Relaxed structures: Au(001) on Y2O3(110) (bixbyite structure)

The metal film is strained to fit the substrate, and the learned potential PET-MAD placed it. DFT then relaxed the substrate's upper half and the film's two nearest planes, with the rest of the film rigid.

The substrate's slab alone (48 O and 32 Y atoms), relaxed in r2SCAN+rVV10:
80
Lattice="-3.0551 8.641 0 -9.1652 0 0 0 0 33.0067" pbc="T T F"
O -3.92 4.39 5.5
O -6.877 6.312 5.565
O -9.703 2.735 5.732
Y -7.374 8.434 5.7
O -5.504 1.663 5.784
Y -7.662 2.129 5.909
Y -4.6 6.423 5.876
Y -1.822 4.477 6.059
O -2.401 6.682 6.081
O -5.33 8.623 6.123
Y -4.784 3.307 7.224
O -8.303 0.817 7.447
Y -1.335 1.385 7.526
O -7.094 3.423 7.501
O -8.297 7.821 7.514
Y -7.466 5.655 7.609
O -2.595 3.245 7.749
O -9.658 5.267 7.75
O -5.146 5.54 7.792
Y -10.524 7.386 7.859
O -2.322 0.101 9.156
O -5.114 2.201 9.238
Y -7.428 2.013 9.287
O -2.597 6.333 9.424
Y -4.58 0.002 9.524
O -9.64 2.306 9.548
Y -1.542 4.313 9.504
O -7.107 6.431 9.734
Y -4.792 6.62 9.735
O -9.907 8.563 9.817
Y -1.72 1.218 11.097
O -7.105 3.055 11.22
O -9.642 5.394 11.198
O -2.582 3.374 11.289
Y -4.781 2.96 11.364
O -5.115 5.175 11.445
Y -10.891 7.281 11.364
O -3.914 0.801 11.519
O -3.914 7.835 11.528
Y -7.44 5.261 11.607
O -6.969 0.005 12.915
O -0.727 1.928 12.999
Y -10.495 4.181 12.992
Y -4.579 6.478 13.232
O -6.837 6.801 13.151
Y -7.639 2.16 13.259
O -2.325 6.163 13.315
Y -4.775 0.134 13.5
O -5.383 2.386 13.469
O -8.311 4.314 13.556
O -2.221 3.514 14.943
O -5.26 5.106 14.928
Y -10.882 7.713 14.859
O -4.059 7.788 15.019
Y -1.328 1.354 15.082
Y -7.455 5.687 15.098
O -3.526 0.939 15.195
O -8.153 1.282 15.294
Y -4.383 3.077 15.313
O -8.685 7.569 15.273
O -8.488 4.413 16.672
Y -4.425 6.326 16.72
O -11.26 6.484 16.679
O -5.619 2.007 16.926
Y -1.558 4.298 17.004
O -6.601 6.588 17.041
Y -7.604 8.6 17.081
O -1.011 2.081 17.196
Y -7.832 2.284 17.328
O -3.815 4.218 17.33
Y -7.971 5.505 18.52
O -4.061 7.398 18.615
O -8.79 7.585 18.555
O -3.488 1.202 18.741
Y -4.816 2.936 18.69
Y -10.899 7.243 18.701
O -8.295 0.809 18.864
Y -1.322 0.805 18.897
O -6.807 3.684 18.932
O -10.125 5.14 18.953

The strained film alone (36 Au atoms), relaxed in r2SCAN+rVV10:
36
Lattice="-3.0551 8.641 0 -9.1652 0 0 0 0 33.0067" pbc="T T F"
Au -5.644 0.664 21.407
Au -2.928 1.624 21.407
Au -9.378 2.584 21.407
Au -6.662 3.544 21.407
Au -3.947 4.504 21.407
Au -10.396 5.465 21.407
Au -7.681 6.425 21.407
Au -4.965 7.385 21.407
Au -11.415 8.345 21.407
Au -1.06 0.666 23.351
Au -7.509 1.626 23.351
Au -4.794 2.586 23.351
Au -2.078 3.546 23.351
Au -8.528 4.506 23.351
Au -5.812 5.466 23.351
Au -3.097 6.426 23.351
Au -9.546 7.386 23.351
Au -6.83 8.347 23.351
Au -5.638 0.67 25.324
Au -2.923 1.63 25.324
Au -9.372 2.59 25.324
Au -6.657 3.55 25.324
Au -3.941 4.51 25.324
Au -10.391 5.47 25.324
Au -7.675 6.43 25.324
Au -4.959 7.39 25.324
Au -11.409 8.351 25.324
Au -1.056 0.67 27.374
Au -7.505 1.63 27.374
Au -4.79 2.59 27.374
Au -2.074 3.55 27.374
Au -8.524 4.51 27.374
Au -5.808 5.47 27.374
Au -3.092 6.43 27.374
Au -9.542 7.39 27.374
Au -6.826 8.351 27.374
